Relaxed structures: R-3m Bi4Se3(0001) on Cmcm ZrSi2(001)

7 cells of Bi4Se3(0001) on 4 of ZrSi2(001), with [10-10] along [100]; the film is strained by −0.5% and −1.0% in the plane and +1.6% along its normal. The learned potential PET-MAD placed the film on the substrate, for up to three pairs of terminations. DFT then relaxed up to 6 Å on each side of the interface, with the rest of the substrate held and the rest of the film rigid, and the same atoms of each slab alone.

The interface (28 Bi, 21 Se, 56 Si and 28 Zr atoms), relaxed in r2SCAN+rVV10:
133
Lattice="7.3641 0 0 3.682 14.8114 0 0 0 38.4" pbc="T T F"
Si 3.686 6.881 6.724
Si 7.368 6.881 6.724
Si 5.527 14.287 6.724
Si 9.209 14.287 6.724
Zr 3.683 1.543 6.966
Zr 7.365 1.543 6.966
Si 1.845 3.62 7.034
Si 5.527 3.62 7.034
Zr 5.524 8.949 6.966
Zr 9.206 8.949 6.966
Si 3.686 11.025 7.034
Si 7.368 11.025 7.034
Zr 1.842 5.862 8.645
Zr 5.524 5.862 8.645
Zr 3.683 13.268 8.645
Zr 7.365 13.268 8.645
Si 1.842 0.728 8.72
Si 5.524 0.728 8.72
Si 3.684 3.703 8.679
Si 7.366 3.703 8.679
Si 3.683 8.134 8.72
Si 7.365 8.134 8.72
Si 5.525 11.108 8.679
Si 9.207 11.108 8.679
Si 3.683 6.602 10.537
Si 7.365 6.602 10.537
Si 5.524 14.007 10.537
Si 9.206 14.007 10.537
Zr 3.683 1.568 10.561
Zr 7.365 1.568 10.561
Si 1.844 3.712 10.578
Si 5.526 3.712 10.578
Zr 5.524 8.974 10.561
Zr 9.206 8.974 10.561
Si 3.685 11.118 10.578
Si 7.367 11.118 10.578
Si 1.841 0.77 12.373
Si 5.523 0.77 12.373
Si 3.682 3.704 12.373
Si 7.364 3.704 12.373
Zr 1.841 5.84 12.373
Zr 5.523 5.84 12.373
Si 3.682 8.176 12.373
Si 7.364 8.176 12.373
Si 5.523 11.11 12.373
Si 9.205 11.11 12.373
Zr 3.682 13.246 12.373
Zr 7.364 13.246 12.373
Zr 3.676 1.56 14.209
Zr 7.364 1.56 14.207
Si 1.836 3.718 14.206
Si 5.516 3.716 14.221
Si 3.687 6.652 14.222
Si 7.356 6.653 14.221
Zr 5.522 8.963 14.195
Zr 9.204 8.964 14.194
Si 3.683 11.117 14.215
Si 7.366 11.117 14.214
Si 5.52 14.047 14.224
Si 9.203 14.052 14.223
Si 1.833 0.754 16.049
Si 5.527 0.774 16.026
Si 3.685 8.189 16.038
Si 7.363 8.19 16.039
Si 3.648 3.72 16.081
Si 7.391 3.714 16.077
Zr 1.837 5.903 16.059
Zr 5.523 5.888 16.098
Si 5.525 11.099 16.091
Si 9.206 11.108 16.078
Zr 3.672 13.29 16.094
Zr 7.365 13.289 16.093
Si 5.523 3.623 17.669
Si 7.377 11.046 17.748
Zr 3.672 1.528 17.811
Zr 7.365 1.53 17.845
Si 1.823 3.656 17.765
Zr 5.518 8.926 17.846
Zr 9.204 8.942 17.836
Si 3.692 11.05 17.753
Si 3.683 6.843 17.976
Si 7.373 6.848 17.982
Si 5.507 14.192 17.981
Si 9.185 14.24 17.971
Bi 1.964 5.545 20.185
Bi 5.604 11.933 20.216
Bi 5.493 3.563 20.541
Bi 2.09 1.415 20.619
Bi 5.532 7.783 20.777
Bi 9.289 9.703 20.811
Bi 9.286 13.819 20.763
Bi 6.838 1.365 22.142
Bi 7.003 5.612 22.208
Bi 6.738 10.029 22.346
Bi 6.734 13.955 22.331
Bi 3.075 3.681 22.393
Bi 3.052 7.461 22.45
Bi 3.399 11.774 22.373
Se 4.408 1.355 24.912
Se 8.091 3.478 24.922
Se 8.051 7.718 24.923
Se 4.377 9.79 24.94
Se 8.103 11.947 24.935
Se 4.397 14.067 24.933
Se 4.421 5.585 24.953
Bi 1.945 1.353 26.473
Bi 5.627 3.469 26.473
Bi 1.945 5.585 26.473
Bi 5.627 7.701 26.473
Bi 9.309 9.817 26.473
Bi 5.627 11.933 26.473
Bi 9.309 14.049 26.473
Se 6.863 1.353 28.311
Se 3.181 3.469 28.311
Se 6.863 5.585 28.311
Se 3.181 7.701 28.311
Se 6.863 9.817 28.311
Se 3.181 11.933 28.311
Se 6.863 14.049 28.311
Bi 4.414 1.353 30.223
Bi 8.096 3.469 30.223
Bi 4.414 5.585 30.223
Bi 8.096 7.7 30.223
Bi 4.414 9.816 30.223
Bi 8.096 11.932 30.223
Bi 4.414 14.048 30.223
Se 1.962 1.351 31.705
Se 5.644 3.466 31.705
Se 1.962 5.582 31.705
Se 5.644 7.698 31.705
Se 9.326 9.814 31.705
Se 5.644 11.93 31.705
Se 9.326 14.046 31.705

The strained slab of R-3m Bi4Se3(0001) alone (28 Bi and 21 Se atoms), relaxed in r2SCAN+rVV10:
49
Lattice="7.3641 0 0 3.682 14.8114 0 0 0 25.6" pbc="T T F"
Bi 1.968 1.412 7.266
Bi 5.65 3.528 7.267
Bi 1.968 5.644 7.268
Bi 5.65 7.759 7.267
Bi 9.332 9.875 7.268
Bi 5.65 11.991 7.267
Bi 9.332 14.107 7.266
Bi 6.879 1.411 8.991
Bi 3.197 3.527 8.992
Bi 6.878 5.643 8.993
Bi 3.197 7.76 8.993
Bi 6.879 9.875 8.993
Bi 3.197 11.991 8.992
Bi 6.879 14.107 8.992
Se 4.426 1.417 11.625
Se 8.107 3.532 11.625
Se 4.426 5.648 11.625
Se 8.108 7.764 11.625
Se 4.426 9.88 11.625
Se 8.108 11.996 11.625
Se 4.426 14.112 11.625
Bi 1.972 1.415 13.157
Bi 5.654 3.531 13.157
Bi 1.972 5.647 13.157
Bi 5.654 7.763 13.157
Bi 9.336 9.879 13.157
Bi 5.654 11.995 13.157
Bi 9.336 14.11 13.157
Se 6.889 1.415 14.995
Se 3.207 3.531 14.995
Se 6.889 5.647 14.995
Se 3.207 7.763 14.995
Se 6.889 9.878 14.995
Se 3.207 11.994 14.995
Se 6.889 14.11 14.995
Bi 4.441 1.414 16.907
Bi 8.123 3.53 16.907
Bi 4.441 5.646 16.907
Bi 8.123 7.762 16.907
Bi 4.441 9.878 16.907
Bi 8.123 11.994 16.907
Bi 4.441 14.11 16.907
Se 1.988 1.412 18.389
Se 5.67 3.528 18.389
Se 1.988 5.644 18.389
Se 5.67 7.76 18.389
Se 9.352 9.876 18.389
Se 5.67 11.992 18.389
Se 9.352 14.108 18.389

The interface (28 Bi, 21 Se, 56 Si and 28 Zr atoms), relaxed in r2SCAN+rVV10:
133
Lattice="7.3641 0 0 3.682 14.8114 0 0 0 38.4" pbc="T T F"
Si 3.686 6.881 6.776
Si 7.368 6.881 6.776
Si 5.527 14.287 6.776
Si 9.209 14.287 6.776
Zr 3.683 1.543 7.017
Zr 7.365 1.543 7.017
Zr 5.524 8.949 7.017
Zr 9.206 8.949 7.017
Si 1.845 3.62 7.085
Si 5.527 3.62 7.085
Si 3.686 11.025 7.085
Si 7.368 11.025 7.085
Si 3.684 3.703 8.73
Si 7.366 3.703 8.73
Zr 1.842 5.862 8.696
Zr 5.524 5.862 8.696
Si 5.525 11.108 8.73
Si 9.207 11.108 8.73
Zr 3.683 13.268 8.696
Zr 7.365 13.268 8.696
Si 1.842 0.728 8.772
Si 5.524 0.728 8.772
Si 3.683 8.134 8.772
Si 7.365 8.134 8.772
Zr 3.683 1.568 10.612
Zr 7.365 1.568 10.612
Si 1.844 3.712 10.629
Si 5.526 3.712 10.629
Si 3.683 6.602 10.588
Si 7.365 6.602 10.588
Zr 5.524 8.974 10.612
Zr 9.206 8.974 10.612
Si 3.685 11.118 10.629
Si 7.367 11.118 10.629
Si 5.524 14.007 10.588
Si 9.206 14.007 10.588
Si 1.841 0.77 12.424
Si 5.523 0.77 12.424
Si 3.682 3.704 12.424
Si 7.364 3.704 12.424
Zr 1.841 5.84 12.424
Zr 5.523 5.84 12.424
Si 3.682 8.176 12.424
Si 7.364 8.176 12.424
Si 5.523 11.11 12.424
Si 9.205 11.11 12.424
Zr 3.682 13.246 12.424
Zr 7.364 13.246 12.424
Zr 3.684 1.543 14.241
Zr 7.367 1.549 14.239
Si 7.357 11.111 14.233
Si 1.848 3.69 14.256
Si 5.524 3.688 14.255
Si 3.685 6.648 14.261
Si 7.365 6.646 14.305
Zr 5.524 8.947 14.257
Zr 9.202 8.943 14.259
Si 3.672 11.114 14.297
Si 5.522 14.077 14.278
Si 9.208 14.077 14.28
Si 1.846 0.805 16.123
Si 5.528 0.808 16.125
Si 7.373 3.643 16.142
Zr 1.877 5.837 16.139
Zr 5.494 5.836 16.143
Si 3.692 8.121 16.098
Si 7.356 8.177 16.129
Si 5.569 11.093 16.116
Si 9.15 11.092 16.13
Zr 3.684 13.34 16.134
Zr 7.364 13.301 16.128
Si 3.697 3.652 16.169
Si 3.663 11.118 17.644
Si 1.839 3.616 17.813
Si 5.561 3.618 17.816
Si 7.322 11.108 17.829
Si 7.359 6.539 17.929
Zr 5.489 8.931 17.935
Zr 9.241 8.913 17.883
Zr 3.691 1.502 17.993
Zr 7.369 1.466 18.005
Si 5.568 14.22 18.021
Si 9.189 14.222 18.028
Si 3.681 6.747 18.085
Se 7.483 7.89 19.786
Se 3.487 10.28 19.782
Se 4.011 6.334 20.642
Se 0.21 0.244 20.659
Se 3.941 2.124 20.741
Se 7.735 4.272 20.719
Se 7.764 12.843 20.737
Bi 5.717 9.358 21.937
Bi 8.655 10.546 22.12
Bi 5.342 12.488 22.144
Bi 5.354 4.451 22.237
Bi 5.239 0.092 22.299
Bi 1.517 2.143 22.25
Bi 1.698 6.349 22.253
Se 2.772 4.438 24.05
Se 6.485 6.433 24.081
Se 2.735 8.609 24.11
Se 10.219 12.816 24.116
Se 2.806 0.167 24.193
Se 6.485 2.266 24.18
Se 6.556 10.844 24.193
Bi 0.354 0.159 25.988
Bi 4.036 2.275 25.988
Bi 7.718 4.391 25.988
Bi 4.036 6.506 25.988
Bi 7.718 8.622 25.988
Bi 4.036 10.738 25.988
Bi 7.718 12.854 25.988
Se 5.269 0.159 27.505
Se 1.587 2.275 27.505
Se 5.269 4.391 27.505
Se 8.951 6.507 27.505
Se 5.269 8.623 27.505
Se 8.951 10.739 27.505
Se 5.269 12.855 27.505
Bi 2.818 0.168 30.161
Bi 6.5 2.284 30.161
Bi 2.818 4.4 30.161
Bi 6.5 6.516 30.161
Bi 2.818 8.631 30.161
Bi 6.5 10.747 30.161
Bi 10.182 12.863 30.161
Bi 0.368 0.168 31.926
Bi 4.051 2.284 31.926
Bi 7.733 4.4 31.926
Bi 4.051 6.516 31.926
Bi 7.733 8.632 31.926
Bi 4.051 10.748 31.926
Bi 7.732 12.864 31.926

The strained slab of R-3m Bi4Se3(0001) alone (28 Bi and 21 Se atoms), relaxed in r2SCAN+rVV10:
49
Lattice="7.3641 0 0 3.682 14.8114 0 0 0 25.6" pbc="T T F"
Se 3.746 1.619 7.197
Se 7.428 3.735 7.197
Se 3.746 5.851 7.197
Se 7.428 7.967 7.197
Se 3.746 10.083 7.197
Se 7.428 12.199 7.197
Se 3.746 14.315 7.197
Bi 1.292 1.619 8.685
Bi 4.974 3.735 8.685
Bi 8.657 5.851 8.685
Bi 4.974 7.967 8.685
Bi 8.657 10.083 8.685
Bi 4.974 12.199 8.685
Bi 8.657 14.315 8.685
Se 6.204 1.617 10.587
Se 2.522 3.733 10.587
Se 6.204 5.849 10.587
Se 2.522 7.965 10.587
Se 6.204 10.081 10.587
Se 9.886 12.197 10.587
Se 6.204 14.313 10.587
Bi 3.747 1.613 12.448
Bi 7.429 3.729 12.448
Bi 3.747 5.845 12.448
Bi 7.429 7.961 12.448
Bi 3.747 10.077 12.448
Bi 7.429 12.193 12.448
Bi 3.747 14.309 12.448
Se 1.298 1.614 13.965
Se 4.98 3.73 13.965
Se 8.662 5.846 13.965
Se 4.98 7.961 13.965
Se 8.662 10.077 13.965
Se 4.98 12.193 13.965
Se 8.662 14.309 13.965
Bi 6.211 1.622 16.62
Bi 2.529 3.738 16.62
Bi 6.211 5.854 16.62
Bi 2.529 7.97 16.62
Bi 6.211 10.086 16.62
Bi 9.893 12.202 16.62
Bi 6.211 14.318 16.62
Bi 3.761 1.623 18.386
Bi 7.444 3.739 18.386
Bi 3.761 5.855 18.386
Bi 7.444 7.971 18.386
Bi 3.761 10.086 18.386
Bi 7.443 12.202 18.386
Bi 3.761 14.318 18.386
